Relaxed crystal structures

ScTiN (Cmmm), relaxed in r2SCAN:
{"group": "Cmmm", "cell": {"a": 7.656, "b": 6.919, "c": 3.136}, "sites": [["Sc", "4g", 0.2961, 0, 0], ["Ti", "4j", 0, 0.2, 0.5], ["N", "2a", 0, 0, 0], ["N", "2c", 0.5, 0, 0.5]]}

Sc2Ti2N3 (R-3m), relaxed in r2SCAN:
{"group": "R-3m", "cell": {"a": 3.095, "c": 29.903}, "sites": [["Sc", "6c", 0, 0, 0.2904], ["Ti", "6c", 0, 0, 0.1262], ["N", "3a", 0, 0, 0], ["N", "6c", 0, 0, 0.4229]]}

Sc2Ti2N3 (C2/m), relaxed in r2SCAN:
{"group": "C2/m", "cell": {"a": 5.392, "b": 3.089, "c": 10.073, "beta": 96.92}, "sites": [["Sc", "4i", 0.3616, 0, 0.128], ["Ti", "4i", 0.0838, 0, 0.375], ["N", "2a", 0, 0, 0], ["N", "4i", 0.2731, 0, 0.7319]]}

Sc2Ti2N3 (R-3m), no spin, relaxed in r2SCAN:
{"group": "R-3m", "cell": {"a": 3.092, "c": 30.019}, "sites": [["Sc", "6c", 0, 0, 0.3762], ["Ti", "6c", 0, 0, 0.1256], ["N", "3a", 0, 0, 0], ["N", "6c", 0, 0, 0.2443]]}

Sc2Ti3N3 (P63/mmc), relaxed in r2SCAN:
{"group": "P6_3/mmc", "cell": {"a": 3.067, "c": 24.695}, "sites": [["Sc", "4f", "1/3", "2/3", 0.0527], ["Ti", "4e", 0, 0, 0.1545], ["Ti", "2c", "1/3", "2/3", 0.25], ["N", "2a", 0, 0, 0], ["N", "4f", "2/3", "1/3", 0.1082]]}

Sc3Ti5N5 (C2/m), relaxed in r2SCAN:
{"group": "C2/m", "cell": {"a": 10.534, "b": 6.186, "c": 10.508, "beta": 109.13}, "sites": [["Sc", "4i", 0.2019, 0, 0.1372], ["Sc", "8j", 0.9518, 0.2501, 0.1285], ["Ti", "4i", 0.6977, 0, 0.1498], ["Ti", "4i", 0.1101, 0, 0.3762], ["Ti", "4i", 0.6118, 0, 0.3803], ["Ti", "8j", 0.3645, 0.2515, 0.3771], ["N", "2a", 0, 0, 0], ["N", "2b", 0, 0.5, 0], ["N", "4i", 0.4111, 0, 0.2659], ["N", "4i", 0.905, 0, 0.2611], ["N", "8j", 0.1598, 0.2543, 0.263]]}

Ti2N (P-3m1), relaxed in r2SCAN:
{"group": "P-3m1", "cell": {"a": 2.989, "c": 4.78}, "sites": [["Ti", "2d", "1/3", "2/3", 0.2461], ["N", "1a", 0, 0, 0]]}

Sc5Ti4N7 (C2/m), relaxed in r2SCAN:
{"group": "C2/m", "cell": {"a": 10.494, "b": 3.137, "c": 12.814, "beta": 114.8}, "sites": [["Sc", "4i", 0.3912, 0, 0.0551], ["Sc", "4i", 0.1768, 0, 0.173], ["Sc", "2d", 0.5, 0, 0.5], ["Ti", "4i", 0.9659, 0, 0.2747], ["Ti", "4i", 0.7102, 0, 0.4003], ["N", "2a", 0, 0, 0], ["N", "4i", 0.7897, 0, 0.1215], ["N", "4i", 0.5635, 0, 0.23], ["N", "4i", 0.1131, 0, 0.4443]]}

ScTi5N3 (P2/m), relaxed in r2SCAN:
{"group": "P2/m", "cell": {"a": 29.961, "b": 3.055, "c": 5.015, "beta": 89.98}, "sites": [["Sc", "2m", 0.0572, 0, 0.2789], ["Sc", "2n", 0.0362, 0.5, 0.7824], ["Ti", "2m", 0.1259, 0, 0.6979], ["Ti", "2n", 0.142, 0.5, 0.1999], ["Ti", "2n", 0.2082, 0.5, 0.8016], ["Ti", "2m", 0.2222, 0, 0.3022], ["Ti", "2m", 0.2902, 0, 0.6963], ["Ti", "2n", 0.3034, 0.5, 0.1968], ["Ti", "2n", 0.3716, 0.5, 0.8041], ["Ti", "2m", 0.3845, 0, 0.3044], ["Ti", "2m", 0.4529, 0, 0.6957], ["Ti", "2n", 0.4658, 0.5, 0.1958], ["N", "1a", 0, 0, 0], ["N", "2n", 0.0928, 0.5, 0.4966], ["N", "2m", 0.1743, 0, -0.0002], ["N", "2n", 0.256, 0.5, 0.5006], ["N", "2m", 0.3374, 0, 0], ["N", "2n", 0.4187, 0.5, 0.5], ["N", "1d", 0.5, 0, 0]]}

Sc4Ti20N13 (C2/m), relaxed in r2SCAN:
{"group": "C2/m", "cell": {"a": 58.98, "b": 3.048, "c": 5.112, "beta": 91.89}, "sites": [["Sc", "4i", 0.227, 0, 0.4128], ["Sc", "4i", 0.7289, 0, 0.9013], ["Ti", "4i", 0.5179, 0, 0.1926], ["Ti", "4i", 0.023, 0, 0.6945], ["Ti", "4i", 0.0588, 0, 0.3359], ["Ti", "4i", 0.5639, 0, 0.8373], ["Ti", "4i", 0.5996, 0, 0.2241], ["Ti", "4i", 0.1046, 0, 0.7256], ["Ti", "4i", 0.1406, 0, 0.3683], ["Ti", "4i", 0.6456, 0, 0.8695], ["Ti", "4i", 0.6813, 0, 0.2511], ["Ti", "4i", 0.1859, 0, 0.7465], ["N", "2a", 0, 0, 0], ["N", "4i", 0.5408, 0, 0.5151], ["N", "4i", 0.0817, 0, 0.0312], ["N", "4i", 0.6227, 0, 0.5468], ["N", "4i", 0.1635, 0, 0.062], ["N", "4i", 0.704, 0, 0.5733], ["N", "4i", 0.2502, 0, 0.7496]]}

Sc5Ti4N6 (P-1), relaxed in r2SCAN:
{"group": "P-1", "cell": {"a": 5.483, "b": 6.322, "c": 12.799, "alpha": 90.02, "beta": 114.12, "gamma": 73.23}, "sites": [["Sc", "2i", 0.7877, 0.8032, 0.0554], ["Sc", "2i", 0.7795, 0.3042, 0.0541], ["Sc", "2i", 0.363, 0.9016, 0.1739], ["Sc", "2i", 0.3676, 0.4156, 0.1737], ["Sc", "2i", -0.0029, 0.2509, 0.4978], ["Ti", "2i", 0.9243, 0.5352, 0.2782], ["Ti", "2i", 0.918, 0.0033, 0.2787], ["Ti", "2i", 0.4194, 0.6455, 0.3994], ["Ti", "2i", 0.4196, 0.1447, 0.4018], ["N", "1a", 0, 0, 0], ["N", "1c", 0, 0.5, 0], ["N", "2i", 0.5771, 0.6053, 0.1182], ["N", "2i", 0.5797, 0.1057, 0.1232], ["N", "2i", 0.1343, 0.7152, 0.2289], ["N", "2i", 0.2284, 0.942, 0.4454], ["N", "2i", 0.2255, 0.444, 0.443]]}

HfTiN (Cmmm), relaxed in r2SCAN:
{"group": "Cmmm", "cell": {"a": 7.522, "b": 7.006, "c": 3.144}, "sites": [["Hf", "4g", 0.2917, 0, 0], ["Ti", "4j", 0, 0.1986, 0.5], ["N", "2a", 0, 0, 0], ["N", "2c", 0.5, 0, 0.5]]}

Sc5Ti4N7 (C2/m), relaxed in LDA:
{"group": "C2/m", "cell": {"a": 10.322, "b": 3.088, "c": 12.62, "beta": 114.59}, "sites": [["Sc", "4i", 0.3907, 0, 0.055], ["Sc", "4i", 0.1753, 0, 0.1717], ["Sc", "2d", 0.5, 0, 0.5], ["Ti", "4i", 0.9654, 0, 0.2743], ["Ti", "4i", 0.7096, 0, 0.4003], ["N", "2a", 0, 0, 0], ["N", "4i", 0.789, 0, 0.1216], ["N", "4i", 0.5629, 0, 0.23], ["N", "4i", 0.1126, 0, 0.4444]]}

Sc5Ti4N7 (R-3m), relaxed in r2SCAN:
{"group": "R-3m", "cell": {"a": 3.105, "c": 67.615}, "sites": [["Sc", "6c", 0, 0, 0.3143], ["Sc", "6c", 0, 0, 0.1283], ["Sc", "3b", 0, 0, 0.5], ["Ti", "6c", 0, 0, 0.0558], ["Ti", "6c", 0, 0, 0.2419], ["N", "3a", 0, 0, 0], ["N", "6c", 0, 0, 0.3728], ["N", "6c", 0, 0, 0.4411], ["N", "6c", 0, 0, 0.1862]]}

Sc5Ti4N7 (C2/m), relaxed in r2SCAN:
{"group": "C2/m", "cell": {"a": 10.495, "b": 3.138, "c": 23.284, "beta": 90.4}, "sites": [["Sc", "2a", 0, 0, 0], ["Sc", "4i", 0.7274, 0, 0.0577], ["Sc", "4i", 0.4554, 0, 0.1147], ["Sc", "4i", 0.1813, 0, 0.1735], ["Sc", "4i", 0.3414, 0, 0.3371], ["Sc", "2d", 0.5, 0, 0.5], ["Ti", "4i", 0.9197, 0, 0.2249], ["Ti", "4i", 0.6012, 0, 0.2879], ["Ti", "4i", 0.0802, 0, 0.388], ["Ti", "4i", 0.7605, 0, 0.4495], ["N", "4i", 0.3637, 0, 0.0292], ["N", "4i", 0.0931, 0, 0.0883], ["N", "4i", 0.8209, 0, 0.1491], ["N", "4i", 0.5401, 0, 0.2026], ["N", "4i", 0.982, 0, 0.3101], ["N", "4i", 0.6997, 0, 0.3651], ["N", "4i", 0.1413, 0, 0.4729]]}
